Relaxed structures from a DFT study of interstitial N at the 30° Shockley partial in Si (Fd-3m)

They can include metastable forms and reference structures, such as a clean host or a free molecule. Learned potentials proposed many of the starting structures, and made any amorphous part.

The defect in the dipole's cell (NSi576, charge +1), relaxed in r2SCAN:
577
Lattice="20.5541 -18.8822 0.9265 19.5229 18.8822 -0.7957 0 0 15.3992" pbc="T T T"
Si 11.995 9.023 -0.326
Si 27.571 9.827 -0.254
Si 16.507 5.886 -0.155
Si 25.387 6.675 -0.155
Si 25.366 9.023 -0.175
Si 14.228 9.825 -0.229
Si 14.244 12.203 -0.229
Si 16.56 3.53 -0.082
Si 23.234 3.53 -0.05
Si 23.179 5.883 -0.113
Si 18.732 6.666 -0.121
Si 18.711 9.023 -0.145
Si 20.934 9.805 -0.135
Si 20.94 12.163 -0.115
Si 23.16 12.948 -0.134
Si 16.489 12.967 -0.146
Si 16.533 15.331 -0.088
Si 23.193 15.304 -0.075
Si 21.027 2.74 -0.035
Si 18.78 16.114 -0.046
Si 12.387 -0.41 0.142
Si 18.928 -0.397 0.088
Si 14.561 0.389 0.072
Si 21.135 0.387 0.075
Si 12.427 -2.776 0.268
Si 25.76 -2.755 0.267
Si 28.088 -6.67 0.407
Si 10.291 -6.03 0.439
Si 10.287 -3.723 0.437
Si 30.324 -5.851 0.505
Si 30.334 -3.461 0.461
Si 8.051 -6.723 0.558
Si 5.878 -2.776 0.668
Si 32.591 -2.685 0.783
Si 5.952 -0.395 0.843
Si 3.787 0.408 0.927
Si 39.486 -0.395 1.018
Si 37.271 0.414 1.043
Si 4.066 2.761 1.156
Si 6.335 3.526 1.24
Si 32.794 -0.352 1.33
Si 6.379 5.89 1.317
Si 33.105 3.67 1.483
Si 33.131 5.996 1.51
Si 8.629 6.641 1.516
Si 10.879 9.831 1.573
Si 9.189 -0.623 1.715
Si 10.956 2.692 1.679
Si 30.909 2.902 1.712
Si 13.142 5.876 1.676
Si 15.371 6.671 1.748
Si 28.691 6.751 1.658
Si 15.357 9.036 1.712
Si 28.687 9.082 1.656
Si 13.181 3.513 1.762
Si 26.546 3.551 1.832
Si 19.851 5.879 1.815
Si 26.505 5.905 1.764
Si 22.068 6.662 1.813
Si 22.043 9.016 1.789
Si 17.59 9.814 1.77
Si 24.258 9.799 1.76
Si 24.257 12.148 1.775
Si 17.602 12.176 1.784
Si 19.833 12.956 1.812
Si 17.691 2.742 1.867
Si 24.351 2.746 1.88
Si 19.908 3.525 1.881
Si 19.878 15.315 1.872
Si 22.106 16.107 1.868
Si 15.61 -0.398 2.046
Si 22.271 -0.402 2.003
Si 28.823 -0.38 2.016
Si 11.251 0.366 2.038
Si 17.819 0.391 2.013
Si 24.47 0.393 1.988
Si 17.959 -16.109 2.093
Si 20.189 -15.32 2.072
Si 20.241 -12.961 2.149
Si 20.184 -3.534 2.119
Si 15.733 -2.751 2.132
Si 22.401 -2.754 2.129
Si 22.472 -12.18 2.166
Si 15.828 -12.139 2.212
Si 15.828 -9.793 2.236
Si 22.488 -9.82 2.197
Si 18.045 -9.017 2.196
Si 24.722 -9.045 2.245
Si 18.021 -6.666 2.183
Si 24.71 -6.683 2.226
Si 13.576 -5.898 2.247
Si 20.238 -5.887 2.174
Si 13.533 -3.547 2.195
Si 26.902 -3.534 2.231
Si 26.941 -5.898 2.304
Si 9.171 -2.882 2.328
Si 29.125 -2.713 2.312
Si 30.875 0.635 2.305
Si 29.203 -9.859 2.4
Si 11.391 -9.053 2.359
Si 11.379 -6.717 2.376
Si 31.454 -6.669 2.457
Si 6.946 -5.959 2.505
Si 6.963 -3.619 2.544
Si 33.699 -5.903 2.627
Si 33.746 -3.537 2.679
Si 7.257 0.364 2.691
Si 36.01 -2.768 2.785
Si 2.696 -0.405 2.832
Si 0.497 0.402 2.868
Si 36.287 -0.413 3.001
Si 34.136 0.408 3.117
Si 7.48 2.703 3.147
Si 34.205 2.785 3.325
Si 9.751 3.428 3.534
Si 9.757 5.819 3.474
Si 32.024 6.749 3.451
Si 11.997 9.021 3.524
Si 29.793 3.731 3.604
Si 29.792 6.039 3.581
Si 11.992 6.641 3.574
Si 14.235 9.806 3.629
Si 27.584 9.817 3.612
Si 14.259 12.174 3.636
Si 14.326 2.734 3.729
Si 16.501 5.882 3.691
Si 23.189 5.882 3.741
Si 18.727 6.665 3.727
Si 25.399 6.675 3.7
Si 18.709 9.024 3.699
Si 25.372 9.026 3.678
Si 20.933 9.808 3.713
Si 20.944 12.166 3.729
Si 16.498 12.952 3.717
Si 23.167 12.951 3.712
Si 21.038 2.742 3.819
Si 27.66 2.772 3.754
Si 16.552 3.524 3.768
Si 23.246 3.528 3.806
Si 16.554 15.311 3.781
Si 23.211 15.309 3.767
Si 18.792 16.105 3.817
Si 18.97 -0.394 3.936
Si 21.176 0.39 3.93
Si 27.701 0.405 3.91
Si 21.275 -16.116 3.986
Si 16.888 -15.3 4.045
Si 23.519 -15.325 4.014
Si 19.064 -2.747 4.035
Si 12.233 -0.427 4.049
Si 25.532 -0.401 3.953
Si 14.449 0.385 3.953
Si 23.578 -12.965 4.092
Si 16.924 -12.945 4.114
Si 19.144 -12.166 4.084
Si 19.15 -9.809 4.116
Si 21.374 -9.031 4.119
Si 21.354 -6.675 4.107
Si 16.909 -5.885 4.11
Si 23.58 -5.9 4.136
Si 16.855 -3.534 4.057
Si 23.529 -3.544 4.076
Si 12.419 -2.772 4.125
Si 25.749 -2.75 4.12
Si 25.82 -12.192 4.158
Si 25.846 -9.825 4.182
Si 14.718 -9.017 4.171
Si 14.698 -6.669 4.161
Si 12.509 -9.808 4.261
Si 28.086 -9.048 4.297
Si 28.094 -6.669 4.251
Si 10.246 -5.908 4.298
Si 30.332 -5.85 4.343
Si 10.227 -3.548 4.301
Si 30.347 -3.461 4.286
Si 8.048 -6.72 4.419
Si 5.915 -2.793 4.508
Si 32.635 -2.741 4.605
Si 6.125 -0.431 4.624
Si 3.914 0.39 4.723
Si 30.94 0.619 4.751
Si 39.506 -0.409 4.928
Si 32.993 -0.411 4.968
Si 37.322 0.402 4.976
Si 4.083 2.752 4.995
Si 6.347 3.515 5.072
Si 6.387 5.882 5.157
Si 33.139 3.633 5.268
Si 33.147 5.968 5.337
Si 30.948 2.865 5.424
Si 8.633 6.637 5.36
Si 10.877 9.83 5.421
Si 10.926 2.677 5.543
Si 13.132 5.862 5.529
Si 28.696 9.054 5.531
Si 13.164 3.496 5.616
Si 26.511 5.897 5.624
Si 15.368 6.65 5.6
Si 28.71 6.711 5.552
Si 15.363 9.009 5.562
Si 22.039 9.018 5.638
Si 17.593 9.799 5.622
Si 24.254 9.799 5.609
Si 24.249 12.148 5.629
Si 17.616 12.159 5.637
Si 17.693 2.746 5.715
Si 24.364 2.741 5.742
Si 19.909 3.528 5.728
Si 26.562 3.543 5.684
Si 19.85 5.883 5.663
Si 22.067 6.665 5.66
Si 19.844 12.948 5.663
Si 19.897 15.306 5.723
Si 22.124 16.105 5.713
Si 29.01 -0.357 5.751
Si 17.84 0.395 5.838
Si 17.965 -16.112 5.946
Si 20.19 -15.314 5.928
Si 15.642 -0.398 5.854
Si 22.278 -0.401 5.887
Si 24.483 0.389 5.887
Si 20.242 -12.957 6.001
Si 22.471 -12.173 6.018
Si 22.491 -9.814 6.047
Si 18.045 -9.019 6.046
Si 18.02 -6.667 6.037
Si 20.237 -5.888 6.026
Si 13.538 -3.55 6.044
Si 20.182 -3.534 5.972
Si 15.737 -2.751 5.974
Si 22.399 -2.754 5.982
Si 11.092 0.347 5.987
Si 15.834 -12.143 6.054
Si 15.829 -9.796 6.085
Si 24.725 -9.037 6.095
Si 24.718 -6.674 6.073
Si 13.58 -5.902 6.09
Si 26.953 -5.887 6.147
Si 26.924 -3.519 6.071
Si 29.16 -2.698 6.137
Si 29.204 -9.863 6.247
Si 11.388 -9.052 6.19
Si 11.38 -6.718 6.181
Si 31.449 -6.67 6.304
Si 9.143 -2.871 6.306
Si 6.935 -5.954 6.362
Si 6.941 -3.618 6.424
Si 33.698 -5.921 6.48
Si 33.751 -3.556 6.529
Si 36.004 -2.772 6.638
Si 2.787 -0.408 6.641
Si 7.084 0.391 6.644
Si 0.6 0.4 6.693
Si 36.187 -0.408 6.881
Si 33.999 0.441 6.908
Si 9.139 -0.619 6.957
Si 7.448 2.719 7.017
Si 34.178 2.795 7.162
Si 9.747 5.821 7.328
Si 32.038 6.729 7.285
Si 9.734 3.434 7.39
Si 29.857 5.88 7.433
Si 11.987 6.638 7.424
Si 11.995 9.015 7.37
Si 29.893 3.501 7.461
Si 16.505 5.887 7.546
Si 25.389 6.671 7.547
Si 25.366 9.021 7.526
Si 14.24 9.782 7.472
Si 27.57 9.827 7.451
Si 14.271 12.141 7.47
Si 14.337 2.735 7.576
Si 27.691 2.755 7.606
Si 16.557 3.531 7.619
Si 23.18 5.882 7.59
Si 18.73 6.667 7.58
Si 18.709 9.024 7.556
Si 20.932 9.806 7.566
Si 20.939 12.163 7.587
Si 16.505 12.941 7.56
Si 23.158 12.949 7.567
Si 16.565 15.3 7.621
Si 23.192 15.305 7.628
Si 27.936 0.416 7.733
Si 21.031 2.74 7.668
Si 23.239 3.528 7.652
Si 18.806 16.102 7.661
Si 21.295 -16.116 7.83
Si 12.382 -0.409 7.842
Si 18.933 -0.396 7.795
Si 25.701 -0.399 7.789
Si 14.556 0.389 7.772
Si 21.144 0.387 7.787
Si 16.878 -15.31 7.894
Si 23.534 -15.325 7.856
Si 23.585 -12.966 7.936
Si 19.14 -12.168 7.935
Si 16.848 -3.533 7.909
Si 23.539 -3.537 7.921
Si 19.058 -2.749 7.886
Si 16.919 -12.952 7.963
Si 25.827 -12.198 8.002
Si 19.152 -9.811 7.965
Si 25.847 -9.83 8.028
Si 14.713 -9.025 8.02
Si 21.376 -9.031 7.969
Si 14.688 -6.676 8.013
Si 21.36 -6.673 7.955
Si 16.9 -5.886 7.96
Si 23.587 -5.895 7.982
Si 12.425 -2.776 7.968
Si 25.767 -2.754 7.961
Si 12.498 -9.807 8.105
Si 28.087 -9.051 8.144
Si 28.091 -6.671 8.098
Si 10.288 -6.027 8.142
Si 10.284 -3.72 8.138
Si 30.336 -3.458 8.13
Si 30.327 -5.851 8.191
Si 8.05 -6.723 8.261
Si 5.876 -2.772 8.37
Si 32.625 -2.756 8.442
Si 5.949 -0.392 8.546
Si 3.782 0.408 8.633
Si 39.576 -0.413 8.736
Si 32.921 -0.411 8.789
Si 37.394 0.395 8.77
Si 4.064 2.761 8.858
Si 6.333 3.524 8.94
Si 6.377 5.887 9.016
Si 33.144 3.629 9.139
Si 33.146 5.966 9.186
Si 8.627 6.636 9.215
Si 28.711 6.717 9.333
Si 28.695 9.058 9.345
Si 10.875 9.82 9.268
Si 9.185 -0.621 9.414
Si 10.953 2.692 9.379
Si 13.14 5.875 9.377
Si 15.359 9.027 9.425
Si 30.984 2.804 9.45
Si 13.178 3.513 9.462
Si 26.562 3.541 9.521
Si 19.848 5.881 9.515
Si 26.516 5.896 9.461
Si 15.371 6.665 9.455
Si 22.065 6.664 9.511
Si 22.041 9.017 9.49
Si 17.591 9.808 9.477
Si 24.256 9.8 9.458
Si 24.255 12.149 9.475
Si 17.606 12.168 9.497
Si 19.836 12.952 9.52
Si 17.688 2.743 9.567
Si 24.366 2.741 9.578
Si 19.906 3.526 9.578
Si 19.884 15.31 9.586
Si 22.11 16.106 9.576
Si 15.605 -0.398 9.745
Si 22.309 -0.4 9.704
Si 11.248 0.367 9.738
Si 17.812 0.392 9.711
Si 24.527 0.388 9.685
Si 17.975 -16.118 9.787
Si 20.198 -15.318 9.771
Si 20.245 -12.961 9.847
Si 20.188 -3.532 9.819
Si 15.731 -2.751 9.831
Si 22.409 -2.753 9.828
Si 28.966 -0.389 9.769
Si 22.475 -12.18 9.865
Si 15.835 -12.147 9.905
Si 15.83 -9.799 9.932
Si 22.489 -9.821 9.896
Si 18.046 -9.019 9.893
Si 24.721 -9.047 9.943
Si 18.023 -6.667 9.882
Si 24.709 -6.685 9.922
Si 13.574 -5.9 9.945
Si 20.241 -5.887 9.872
Si 13.531 -3.548 9.894
Si 26.9 -3.543 9.919
Si 26.941 -5.906 9.997
Si 9.169 -2.879 10.028
Si 29.126 -2.741 9.996
Si 31.115 0.496 10.032
Si 29.199 -9.867 10.097
Si 11.392 -9.057 10.058
Si 11.378 -6.719 10.076
Si 31.445 -6.684 10.147
Si 6.943 -5.954 10.203
Si 6.961 -3.616 10.245
Si 33.709 -5.968 10.305
Si 33.761 -3.623 10.322
Si 7.253 0.365 10.394
Si 36.013 -2.798 10.477
Si 2.709 -0.407 10.553
Si 0.515 0.398 10.599
Si 34.247 0.432 10.571
Si 36.359 -0.45 10.689
Si 7.479 2.704 10.849
Si 34.22 2.784 11.005
Si 32.039 6.725 11.134
Si 9.751 3.428 11.235
Si 9.755 5.819 11.175
Si 11.993 9.022 11.226
Si 29.792 3.705 11.268
Si 29.804 6.021 11.264
Si 11.991 6.642 11.275
Si 14.23 9.811 11.339
Si 27.585 9.815 11.294
Si 14.249 12.182 11.348
Si 14.324 2.735 11.429
Si 16.499 5.882 11.398
Si 23.189 5.882 11.434
Si 18.725 6.665 11.43
Si 25.398 6.676 11.389
Si 18.709 9.023 11.405
Si 25.372 9.026 11.373
Si 20.932 9.807 11.415
Si 20.945 12.165 11.435
Si 16.491 12.954 11.423
Si 23.168 12.951 11.414
Si 21.036 2.741 11.513
Si 27.66 2.773 11.459
Si 16.55 3.525 11.47
Si 23.244 3.528 11.495
Si 16.539 15.315 11.492
Si 23.213 15.308 11.472
Si 18.78 16.107 11.521
Si 18.968 -0.395 11.626
Si 21.175 0.389 11.613
Si 27.791 0.416 11.627
Si 21.275 -16.118 11.691
Si 16.903 -15.303 11.741
Si 23.517 -15.327 11.717
Si 19.064 -2.748 11.732
Si 12.231 -0.427 11.747
Si 25.599 -0.401 11.659
Si 14.446 0.386 11.651
Si 23.574 -12.969 11.793
Si 16.927 -12.946 11.811
Si 19.147 -12.166 11.783
Si 19.152 -9.809 11.814
Si 21.376 -9.031 11.818
Si 21.358 -6.674 11.806
Si 16.909 -5.887 11.807
Si 23.585 -5.898 11.834
Si 16.855 -3.536 11.755
Si 23.537 -3.54 11.774
Si 12.419 -2.772 11.824
Si 25.764 -2.754 11.817
Si 25.815 -12.201 11.859
Si 25.836 -9.837 11.882
Si 14.719 -9.02 11.867
Si 14.697 -6.672 11.858
Si 28.069 -6.699 11.949
Si 12.514 -9.824 11.952
Si 28.074 -9.07 11.997
Si 10.247 -5.909 11.996
Si 30.301 -5.908 12.042
Si 10.227 -3.548 12
Si 30.276 -3.542 11.964
Si 32.71 -0.535 11.965
Si 8.048 -6.721 12.11
Si 32.541 -2.86 12.161
Si 5.917 -2.792 12.211
Si 6.129 -0.431 12.333
Si 3.92 0.39 12.438
Si 39.473 -0.407 12.646
Si 37.276 0.408 12.698
Si 4.084 2.753 12.698
Si 6.348 3.515 12.775
Si 6.386 5.882 12.858
Si 33.164 3.628 12.983
Si 33.157 5.969 13.033
Si 8.633 6.638 13.062
Si 10.875 9.83 13.124
Si 30.967 0.753 13.206
Si 10.928 2.678 13.244
Si 30.916 3.044 13.177
Si 13.132 5.865 13.231
Si 28.701 6.727 13.225
Si 28.693 9.065 13.213
Si 13.165 3.498 13.316
Si 26.505 5.906 13.316
Si 15.365 6.658 13.305
Si 15.357 9.022 13.272
Si 22.041 9.016 13.337
Si 17.59 9.805 13.325
Si 24.256 9.798 13.306
Si 24.252 12.146 13.328
Si 17.609 12.165 13.342
Si 17.693 2.744 13.412
Si 24.35 2.743 13.433
Si 19.909 3.527 13.424
Si 26.543 3.554 13.376
Si 19.851 5.881 13.361
Si 22.068 6.663 13.356
Si 19.839 12.952 13.365
Si 19.888 15.311 13.426
Si 22.118 16.106 13.414
Si 15.641 -0.399 13.549
Si 17.838 0.393 13.531
Si 20.185 -15.315 13.632
Si 22.264 -0.403 13.567
Si 28.959 -0.397 13.562
N 32.551 0.155 13.563
Si 24.464 0.39 13.556
Si 17.954 -16.107 13.655
Si 20.238 -12.957 13.703
Si 22.469 -12.175 13.719
Si 22.488 -9.815 13.748
Si 18.047 -9.017 13.745
Si 18.02 -6.666 13.735
Si 20.238 -5.888 13.724
Si 13.539 -3.551 13.742
Si 20.183 -3.535 13.67
Si 15.737 -2.752 13.672
Si 22.4 -2.756 13.679
Si 11.096 0.348 13.688
Si 15.841 -12.136 13.752
Si 15.83 -9.79 13.783
Si 24.722 -9.041 13.796
Si 24.714 -6.677 13.776
Si 13.58 -5.903 13.787
Si 26.919 -3.527 13.777
Si 29.201 -9.863 13.949
Si 11.392 -9.058 13.88
Si 11.382 -6.722 13.875
Si 26.95 -5.896 13.851
Si 29.168 -2.741 13.858
Si 31.436 -6.67 14.009
Si 9.146 -2.872 14.005
Si 6.938 -5.958 14.057
Si 6.945 -3.621 14.122
Si 33.665 -5.855 14.165
Si 33.683 -3.458 14.209
Si 35.953 -2.737 14.324
Si 2.77 -0.407 14.347
Si 7.093 0.392 14.346
Si 0.576 0.4 14.403
Si 35.987 -0.36 14.534
Si 9.145 -0.62 14.659
Si 7.451 2.721 14.718
Si 33.762 0.548 14.792
Si 34.162 2.862 14.937
Si 9.749 5.825 15.029
Si 32.038 6.734 14.987
Si 9.737 3.437 15.091
Si 29.821 5.973 15.137
Si 11.989 6.644 15.125
Si 29.815 3.629 15.185
Si 14.339 2.735 15.275
Si 27.651 2.773 15.299
Si 27.796 0.423 15.446
Si 21.29 -16.115 15.533
Si 25.603 -0.404 15.481
Si 16.873 -15.288 15.604
Si 23.531 -15.325 15.557
Si 23.583 -12.966 15.637
Si 19.14 -12.162 15.637
Si 16.848 -3.533 15.607
Si 23.534 -3.541 15.622
Si 19.057 -2.749 15.584
Si 16.917 -12.936 15.667
Si 25.826 -12.198 15.704
Si 19.151 -9.807 15.666
Si 25.846 -9.83 15.73
Si 14.714 -9.021 15.72
Si 21.375 -9.029 15.67
Si 14.688 -6.673 15.711
Si 21.358 -6.673 15.656
Si 16.9 -5.885 15.659
Si 23.584 -5.897 15.685
Si 12.5 -9.803 15.801
Si 28.085 -9.05 15.847
